Relaxed structures: amorphous Si66Ca34 oxynitride with 17% N

A learned potential made each cell by melting and quenching, and DFT then relaxed it at 0 K.

A cell of the glass, with its volume free (Ca13N10O50Si26), relaxed in r2SCAN+rVV10:
99
Lattice="10.9473 0 0 0 10.9473 0 0 0 10.9473" pbc="T T T"
O 2.735 2.615 0.149
O 4.991 4.686 0.379
O 0.572 4.43 0.519
Si 10.172 3.472 0.642
O 7.249 7.596 0.701
Ca 2.541 0.389 0.853
N 0.203 2.043 0.953
Si 1.576 3.221 1.031
Si 2.979 7.339 1.029
O 4.594 7.756 1.113
Si 0.444 8.802 1.388
O 0.408 10.448 1.61
Si 5.435 3.974 1.748
O 2.005 8.446 1.714
O 5.088 2.414 1.758
O 2.737 5.995 1.903
O 9.038 0.507 2.043
O 9.451 3.907 2.031
O 7.014 4.185 1.962
Si 10.655 0.907 2.165
O 10.425 8.038 2.502
O 3.865 0.219 2.578
O 6.427 0.419 2.64
N 2.075 3.504 2.646
Ca 8.315 6.728 2.561
Si 5.007 1.284 2.945
Ca 4.993 9.3 2.943
Si 8.174 3.751 3.028
O 4.682 4.708 2.974
Si 3.062 4.876 3.001
Si 7.94 0.628 3.267
N 0.133 1.543 3.643
O 8.008 2.259 3.711
O 6.915 8.113 3.679
Si 1.114 2.853 3.935
O 3.577 7.893 3.952
O 8.255 4.88 4.143
Si 10.851 8.164 4.127
N 1.022 9.395 4.337
N 4.967 1.829 4.522
O 2.802 5.145 4.566
N 8.072 10.537 4.554
O 0.365 4.139 4.703
N 0.956 6.942 4.716
O 9.332 8.036 4.677
Si 2.2 8.231 4.722
Si 7.924 8.886 4.722
O 2.172 2.325 5.093
Si 1.32 5.385 5.212
Ca 5.372 7.193 5.206
Si 3.684 1.937 5.544
O 5.125 9.681 5.536
Ca 0.864 0.331 5.558
Ca 6.477 0.651 6.004
Ca 8.716 3.545 6.037
O 7.352 8.255 6.177
O 3.267 0.449 6.274
O 2.813 8.61 6.261
Si 3.883 9.858 6.525
O 4.702 5.711 6.652
O 4.073 2.966 6.788
O 1.582 5.305 6.802
O 6.614 3.725 7.011
O 8.163 1.512 7.152
Si 5.115 4.239 7.153
O 9.133 9.849 7.185
O 10.701 1.006 7.3
O 10.004 4.466 7.546
Si 7.864 8.907 7.58
Si 9.263 0.451 7.723
O 6.717 10.036 7.95
Si 0.57 4.81 8.071
Ca 3.077 6.746 8.052
N 4.106 9.718 8.218
O 1.357 3.526 8.653
O 4.651 4.387 8.791
O 8.18 7.925 8.78
O 1.672 8.664 8.782
N 0.412 6.236 8.944
Ca 3.336 2.361 8.989
Si 5.504 10.336 9.037
Ca 7.445 2.447 9.167
Ca 9.008 5.796 9.152
O 2.045 0.417 9.259
O 5.477 0.982 9.258
Si 2.691 9.877 9.261
O 9.077 0.438 9.356
Ca 0.187 1.756 9.36
O 7.104 4.713 9.699
O 5.361 6.785 9.773
Si 0.929 7.528 9.806
Si 5.61 5.15 9.901
O 9.337 3.362 10.257
O 5.991 9.39 10.317
O 2.426 6.995 10.491
Ca 8.695 9.366 10.512
O 3.304 9.647 10.711
N 10.822 8.33 10.847
Si 5.832 7.87 10.939

A cell of the glass, with its volume free (Ca13N10O48Si25), relaxed in r2SCAN+rVV10:
96
Lattice="10.993 0 0 0 10.993 0 0 0 10.993" pbc="T T T"
Si 2.082 6.23 0.006
Ca 7.214 8.561 0.011
N 5.799 4.395 0.145
O 7.925 6.332 0.06
N 3.371 2.82 0.619
O 10.05 3.925 0.567
Si 4.147 4.345 0.582
Ca 10.057 6.268 0.638
O 0.816 1.973 0.83
Si 6.729 5.651 0.848
O 5.604 6.921 0.841
O 2.928 7.435 0.795
O 7.545 10.778 0.79
Si 10.194 2.388 1.004
O 1.328 5.493 1.28
Si 4.2 6.91 1.646
Si 2.143 2.294 1.706
O 4.07 5.265 1.98
Ca 9.635 10.26 2.053
O 9.601 1.794 2.371
O 7.186 5.189 2.362
O 2.604 0.889 2.475
O 6.683 8.685 2.454
Ca 6.328 10.868 2.724
Si 1.34 5.107 2.841
O 0.038 8.18 2.83
N 1.688 3.443 2.959
O 4.305 7.738 3.043
O 10.774 5.454 3.321
O 8.78 6.965 3.475
O 6.031 1.874 3.746
Si 10.365 7.03 3.701
Si 5.87 8.098 3.706
Si 7.601 5.852 3.829
O 2.225 6.026 3.78
O 8.271 10.665 3.838
Ca 8.249 2.361 4.048
Si 2.634 0.713 4.117
Ca 2.13 8.266 4.131
N 6.299 6.675 4.495
O 1.116 1.322 4.57
Si 1.825 2.862 4.564
Ca 4.238 5.573 4.619
N 3.391 2.18 4.723
O 5.563 9.425 4.655
O 8.202 4.691 4.826
N 3.081 10.321 4.844
Si 5.087 2.158 5.018
O 10.852 7.085 5.305
Si 8.749 10.604 5.395
N 10.167 9.704 5.708
Si 4.553 10.246 5.656
O 9.075 1.158 5.785
O 5.378 3.516 5.814
O 1.323 3.731 5.787
O 3.359 7.579 5.808
Ca 10.318 4.775 5.876
O 5.197 0.776 5.979
Si 10.178 8.193 6.373
O 7.567 9.948 6.434
O 8.64 7.514 6.48
Ca 0.169 0.64 6.599
Ca 6.617 5.196 6.843
O 4.317 5.529 6.996
Si 3.312 6.784 7.182
O 4.583 9.764 7.216
Ca 3.253 3.645 7.312
Si 7.667 8.557 7.266
O 1.849 6.146 7.499
O 6.256 7.781 7.531
O 10.479 5.289 7.959
N 10.835 8.035 7.979
O 10.306 2.019 8.188
Si 5.032 8.618 8.309
Si 0.496 6.491 8.386
O 3.778 7.634 8.511
Ca 5.55 0.505 8.569
O 7.085 3.947 8.644
O 8.356 8.79 8.729
O 10.416 10.509 8.82
O 7.993 0.514 9.082
Si 9.63 0.93 9.116
O 2.138 2.788 9.062
O 4.695 2.934 9.183
Si 9.953 8.953 9.194
Ca 0.109 3.706 9.478
O 5.663 9.382 9.54
O 3.685 0.635 9.762
Si 6.183 3.403 9.806
Si 3.341 2.157 9.941
N 0.802 6.398 10.008
O 3.291 5.246 10.492
O 6.617 1.987 10.586
Si 7.836 0.935 10.707
N 9.482 1.395 10.767
O 9.843 8.69 10.78

A cell of the glass, with its volume free (Ca13N10O50Si26), relaxed in r2SCAN+rVV10:
99
Lattice="10.909 0 0 0 10.909 0 0 0 10.909" pbc="T T T"
O 6.627 4.899 0.179
Ca 2.767 7.291 0.352
Si 7.997 10.081 0.394
N 3.904 4.726 0.541
Si 5.242 5.723 0.577
O 6.691 9.283 0.81
N 8.084 0.727 0.873
O 0.749 6.002 0.899
Si 10.881 9.746 0.935
O 9.353 9.123 0.966
Ca 9.12 4.308 1.159
Ca 7.77 7.397 1.221
O 10.842 0.326 1.517
O 10.58 2.787 1.472
N 1.073 8.764 1.641
O 3.751 8.799 1.594
Ca 5.115 2.919 1.784
O 7.3 3.051 1.895
O 5.536 6.502 1.965
Si 7.754 1.541 2.267
Si 2.468 9.011 2.52
Si 10.621 1.602 2.57
Ca 5.522 9.752 2.622
O 8.84 6.04 2.719
Ca 0.167 6.868 2.846
O 6.297 1.018 3.114
O 7.094 8.146 3.275
O 2.78 10.401 3.34
N 9.08 1.485 3.408
Si 5.924 7.091 3.554
O 2.275 7.694 3.56
N 0.942 1.623 3.71
N 4.876 3.105 4.135
O 8.642 3.975 4.145
Si 8.133 5.484 4.102
Si 1.883 0.436 4.324
N 6.425 5.617 4.251
N 4.782 8.012 4.4
Si 5.834 1.774 4.6
Ca 1.985 3.566 4.732
O 0.503 5.446 4.689
Si 3.369 7.175 4.709
Si 8.761 2.496 4.785
Si 5.07 4.638 4.868
N 3.567 5.518 4.926
O 7.264 2.086 5.318
O 1.122 10.186 5.303
O 2.813 1.236 5.391
O 8.86 6.213 5.41
O 5.134 0.583 5.506
O 10.808 7.884 5.468
Si 10.473 6.244 5.708
O 9.797 2.605 6.001
O 2.479 7.831 6.082
Si 1.119 8.759 6.07
Ca 5.906 8.931 6.344
O 5.5 4.358 6.415
Si 3.808 0.853 6.666
Ca 0.01 0.901 6.828
O 2.027 3.554 7.038
Ca 2.337 5.686 7.201
O 10.717 5.944 7.264
O 7.938 9.408 7.26
O 4.001 10.192 7.292
O 4.645 1.937 7.62
O 0.728 9.217 7.629
O 2.322 1.028 7.742
N 5.804 6.852 7.678
Si 5.619 5.201 7.757
Ca 9.611 3.854 8.022
O 9.256 0.765 8.154
Si 1.902 2.522 8.283
Ca 9.005 7.533 8.307
Si 8.059 10.64 8.303
O 6.674 0.591 8.455
O 6.903 4.455 8.5
O 4.218 4.874 8.635
O 0.348 2.438 8.708
Si 4.081 9.921 8.918
Si 5.404 1.421 8.957
O 5.396 9.025 9.054
Si 5.99 7.51 9.22
Si 1.11 9.054 9.21
O 2.738 9.105 9.424
O 2.773 2.926 9.627
O 1.933 5.424 9.577
O 0.641 7.566 9.643
O 4.373 0.387 9.729
O 8.385 9.895 9.725
O 9.959 5.456 9.815
O 7.463 7.316 9.815
Si 3.274 4.431 9.923
O 5.793 2.602 10.029
Si 7.002 3.732 9.953
O 8.488 3.21 10.064
Si 0.475 5.984 10.24
O 0.342 10.078 10.197
Ca 9.97 1.479 10.375
O 4.953 6.909 10.386

A cell of the glass, with its volume free (Ca14N10O49Si25), relaxed in r2SCAN+rVV10:
98
Lattice="10.7792 0 0 0 10.7792 0 0 0 10.7792" pbc="T T T"
Ca 9.877 3.333 0.249
Ca 5.455 6.355 0.345
O 7.149 7.901 0.383
O 10.02 9.954 0.559
N 0.67 7.663 0.727
O 8.535 1.451 0.856
O 3.415 3.893 1.038
O 2.815 10.558 0.952
Si 1.823 4.31 1.084
Si 2.213 7.21 1.105
O 5.186 9.794 1.117
Ca 9.143 6.734 1.272
Si 6.609 9 1.422
Si 9.159 0.128 1.608
O 6.077 4.398 1.685
Ca 1.294 1.079 1.859
Si 3.743 9.696 1.916
O 0.885 3.312 1.953
O 8.776 4.614 2.118
O 4.815 2.05 2.163
Si 4.599 3.631 2.167
O 2.005 5.685 2.15
N 7.826 10.005 2.208
N 3.056 8.173 2.356
O 10.069 0.816 2.737
Si 7.35 4.35 2.87
N 6.241 8.152 2.88
Ca 6.345 0.998 3.361
O 3.993 10.549 3.352
Si 7.577 8.905 3.544
O 7.437 2.908 3.63
N 4.154 4.446 3.591
O 8.85 7.823 3.621
O 0.756 8.042 3.663
Ca 10.074 3.248 3.803
Si 2.599 5.032 3.754
Si 2.341 7.926 3.891
O 6.95 5.388 4.02
O 1.505 0.219 4.261
Ca 5.254 6.728 4.346
O 1.473 4.157 4.463
O 2.768 6.493 4.521
Si 10.176 8.117 4.526
Si 3.031 10.525 4.66
O 9.92 9.692 4.81
O 7.244 9.869 4.803
O 2.947 8.941 5.009
Si 0.181 0.04 5.308
Ca 5.907 3.847 5.467
O 10.491 1.534 5.639
O 10.362 6.99 5.634
O 3.439 0.758 5.829
N 6.11 1.304 5.931
O 9.704 4.34 5.918
Ca 1.714 2.806 6.188
Si 6.785 10.53 6.242
O 5.631 6.214 6.51
Si 9.817 5.783 6.602
O 0.776 9.952 6.567
O 5.526 9.486 6.67
Si 4.653 1.469 6.786
Ca 8.639 2.293 7.046
N 4.088 3.016 7.036
O 7.972 10.553 7.289
O 7.097 4.215 7.391
Si 6.864 5.847 7.509
N 8.467 6.515 7.469
O 2.984 9.264 7.762
Si 4.561 9.692 7.99
Si 1.546 10.009 7.971
O 2.547 4.884 8.101
N 10.763 5.823 8.096
O 4.596 0.547 8.203
O 1.703 0.828 8.18
O 0.693 3.169 8.321
Si 3.73 3.725 8.516
Ca 4.081 6.74 8.463
Si 1.062 4.767 8.842
Ca 7.401 8.78 8.921
O 6.418 6.384 8.991
Si 9.383 6.381 8.969
O 5.072 8.756 9.142
O 0.799 9.367 9.224
Si 1.445 2.009 9.261
O 8.525 2.263 9.253
O 4.739 4.58 9.384
O 2.978 2.58 9.491
Ca 6.942 4.058 9.647
O 9.523 7.881 9.699
O 8.873 5.377 10.133
O 7.268 10.546 10.145
Si 7.619 1.308 10.237
O 6.273 2.172 10.439
N 1.052 4.726 10.481
Si 10.754 8.754 10.484
O 0.654 1.633 10.554
Ca 4.495 1.034 10.682
O 3.325 6.899 10.773

A cell of the glass, with its volume free (Ca13N10O50Si26), relaxed in r2SCAN+rVV10:
99
Lattice="10.9868 0 0 0 10.9868 0 0 0 10.9868" pbc="T T T"
N 9.113 7.278 0.13
N 2.475 4.312 0.348
O 9.805 4.547 0.673
Ca 4.971 7.265 0.787
Si 9.867 6.054 1.185
O 10.128 1.232 1.311
O 6.38 0.257 1.402
Ca 0.702 3.15 1.386
Ca 7.307 4.481 1.37
Si 1.541 7.29 1.387
O 6.779 8.242 1.383
Si 8.272 7.842 1.571
Si 3.319 4.896 1.662
O 4.96 4.862 1.715
O 2.961 6.517 1.748
O 2.05 1.403 2.041
O 0.256 6.439 1.961
Ca 0.644 10.597 1.955
O 8.605 6.34 2.3
O 1.87 8.645 2.285
O 4.386 9.679 2.32
O 9.212 8.94 2.354
Ca 8.374 0.928 2.706
Si 5.552 10.829 2.706
O 4.587 1.174 3.07
O 7.598 3.214 3.106
O 2.726 4.256 3.075
Si 2.951 1.036 3.336
Si 3.075 9.212 3.297
Ca 5.066 3.599 3.811
O 10.152 10.758 3.808
Si 9.694 9.234 3.908
N 6.569 10.504 4.004
N 2.399 10.576 3.975
O 3.686 8.001 4.172
N 0.359 3.388 4.273
Si 2.007 3.632 4.422
O 10.935 8.353 4.36
O 2.802 2.193 4.509
O 6.229 7.663 4.532
Si 8.041 3.198 4.68
O 4.722 5.52 4.721
O 8.492 8.819 4.94
Si 6.874 9.112 4.857
O 8.786 1.785 4.954
Si 4.74 7.049 4.985
O 0.125 5.986 5.086
O 8.95 4.498 5.228
Si 10.605 4.466 5.325
Ca 0.566 0.908 5.366
N 6.572 3.162 5.514
Si 0.308 7.476 5.684
O 2.365 4.315 5.882
Ca 7.042 0.818 5.979
O 1.816 7.954 6.054
N 6.465 9.447 6.516
O 4.651 7.472 6.61
Ca 8.421 6.649 6.745
O 3.585 9.85 6.861
O 10.937 4.231 6.968
O 10.355 7.68 6.96
Si 2.073 9.209 7.045
O 1.452 2.144 7.149
Si 6.392 3.374 7.114
Si 4.911 8.977 7.143
O 0.966 10.356 7.091
Si 1.543 3.732 7.194
O 5.108 2.456 7.604
O 6.464 4.853 7.81
O 7.674 2.513 7.876
Si 7.065 9.454 8.166
O 7.574 0.022 8.303
O 2.097 8.549 8.548
O 2.125 4.338 8.581
N 8.082 8.333 8.749
O 5.469 9.308 8.694
O 8.893 5.868 8.814
Ca 1.536 0.832 8.871
Si 7.501 1.448 9.112
Si 4.713 2.371 9.218
Ca 10.632 8.571 9.19
Ca 9.607 3.875 9.388
Si 6.236 4.8 9.471
O 3.559 1.366 9.633
N 4.688 4.045 9.667
O 3.42 6.394 9.701
Si 8.134 6.967 9.715
O 6.046 1.523 9.804
Si 3.09 4.766 9.849
Si 2.614 7.842 9.938
O 8.733 1.488 10.107
O 0.178 2.289 10.119
O 6.558 6.328 10.082
O 7.34 3.883 10.189
O 10.839 10.661 10.242
Si 10.226 1.097 10.693
O 3.704 8.766 10.678
N 1.195 7.635 10.792
Ca 4.825 10.661 10.772

A cell of the glass, with its volume free (Ca13N10O48Si25), relaxed in r2SCAN+rVV10:
96
Lattice="10.8645 0 0 0 10.8645 0 0 0 10.8645" pbc="T T T"
N 8.859 0.351 0.142
Ca 4.627 2.183 0.166
Si 8.106 9.714 0.243
O 6.443 9.852 0.192
Si 2.937 8.954 0.36
O 2.332 7.635 1.061
Si 1.313 2.763 1.204
Ca 0.155 8.594 1.283
O 1.797 4.242 1.426
O 2.509 1.669 1.505
Si 8.014 4.952 1.479
O 3.454 10.061 1.45
O 7.825 6.506 1.589
N 8.606 8.951 1.659
O 5.938 1.585 1.954
O 0.045 2.338 2.197
O 6.824 4.114 2.2
Si 2.455 0.209 2.317
O 9.435 4.607 2.269
O 0.977 10.463 2.357
Ca 9.539 0.172 2.519
Ca 4.189 6.711 2.599
Si 7.648 7.837 2.62
O 6.032 8.096 2.583
Ca 5.671 10.284 2.731
Si 6.853 2.581 2.764
O 8.473 2.262 2.933
Si 9.832 3.204 3.044
O 0.307 7.565 3.244
O 3.358 0.474 3.636
O 3.001 8.02 3.875
O 7.672 10.611 3.957
O 3.54 4.847 4.085
N 8.187 7.424 4.18
O 6.224 2.679 4.268
Ca 10.031 5.926 4.33
Si 1.496 7.744 4.297
O 10.259 3.55 4.529
Ca 3.855 2.496 4.69
O 1.373 6.218 5.081
Si 2.681 5.25 5.368
O 1.266 9.036 5.355
Ca 3.289 9.974 5.416
Si 8.304 10.779 5.41
N 9.983 0.008 5.594
Si 6.779 2.682 5.803
Si 8.4 7.795 5.782
N 5.09 8.328 5.814
O 5.321 0.059 6.007
O 7.762 1.395 6.012
O 7.867 3.895 6.089
O 9.984 8.158 6.073
O 2.368 3.844 6.189
O 5.895 5.592 6.247
Si 10.815 9.541 6.211
Ca 9.892 2.259 6.441
O 2.759 1.311 6.478
O 3.481 6.129 6.47
Si 4.923 6.882 6.536
N 7.708 9.391 6.473
O 5.453 2.906 6.646
Si 5.894 9.535 6.583
Si 7.344 5.244 6.907
N 8.33 6.551 6.929
Si 2.338 2.604 7.336
O 0.432 9.665 7.801
O 0.785 2.679 7.872
Ca 4.949 1.204 7.959
O 5.037 7.026 8.179
O 8.45 0.272 8.35
Ca 4.534 4.634 8.344
O 2.512 8.173 8.267
N 6.053 9.704 8.34
Si 7.767 9.691 8.283
O 7.158 4.739 8.462
O 3.324 2.817 8.583
Si 1.138 8.762 8.973
O 9.506 2.405 9.066
Si 3.723 7.38 9.088
Ca 9.193 6.425 9.151
Si 0.056 3.147 9.304
O 10.771 4.731 9.405
O 3.184 5.966 9.568
O 8.324 8.805 9.562
Si 8.41 1.301 9.681
N 6.939 2.14 9.662
O 0.201 7.643 9.687
Si 6.922 3.795 9.839
O 4.416 0.288 9.913
Si 5.283 9.813 9.898
N 4.262 8.485 10.268
O 1.702 9.609 10.303
O 5.454 4.202 10.354
O 0.839 2.47 10.54
O 8.122 4.52 10.783
Ca 1.429 5.788 10.77
